Relaxed structures: P-3m1 PtTe2(0001) on Fm-3m SrF2(111)

1 cell of PtTe2(0001) on 1 of SrF2(111), with [1-210] along [10-1]; the film is strained by +1.0% and +1.0% in the plane and −1.4% along its normal. The learned potential PET-MAD placed the film on the substrate, for up to three pairs of terminations. DFT then relaxed up to 6 Å on each side of the interface, with the rest of the substrate held and the rest of the film rigid, and the same atoms of each slab alone.

The interface (12 F, 3 Pt, 6 Sr and 6 Te atoms), relaxed in r2SCAN+rVV10:
27
Lattice="4.0827 0 0 -2.0414 3.5358 0 0 0 48" pbc="T T F"
F 0.004 0.002 6.842
Sr 2.043 1.178 7.657
F 0.004 2.357 8.496
F 2.043 1.18 10.134
Sr -0.002 2.357 10.974
F 0 0 11.81
F 0 2.357 13.477
Sr 0 0 14.31
F 2.041 1.179 15.144
F 0 0 16.811
Sr 2.041 1.179 17.644
F 0 2.357 18.477
F 2.041 1.179 20.144
Sr 0 2.356 20.977
F -2.04 3.534 21.813
F 0.004 2.351 23.452
Sr -2.038 3.53 24.293
F 2.047 1.171 25.121
Te -1.996 3.488 27.883
Pt 0.048 2.308 29.23
Te 2.09 1.129 30.56
Te -2.002 3.489 33.146
Pt 0.04 2.31 34.488
Te 2.081 1.132 35.83
Te -2.001 3.482 38.449
Pt 0.042 2.304 39.789
Te 2.082 1.125 41.148

The strained slab of P-3m1 PtTe2(0001) alone (3 Pt and 6 Te atoms), relaxed in r2SCAN+rVV10:
9
Lattice="4.0827 0 0 -2.0414 3.5358 0 0 0 26.88" pbc="T T F"
Te -1.994 3.477 6.802
Pt 0.049 2.298 8.166
Te 2.091 1.119 9.49
Te -1.992 3.481 12.102
Pt 0.05 2.302 13.444
Te 2.091 1.123 14.785
Te -1.992 3.474 17.405
Pt 0.051 2.296 18.744
Te 2.092 1.117 20.104
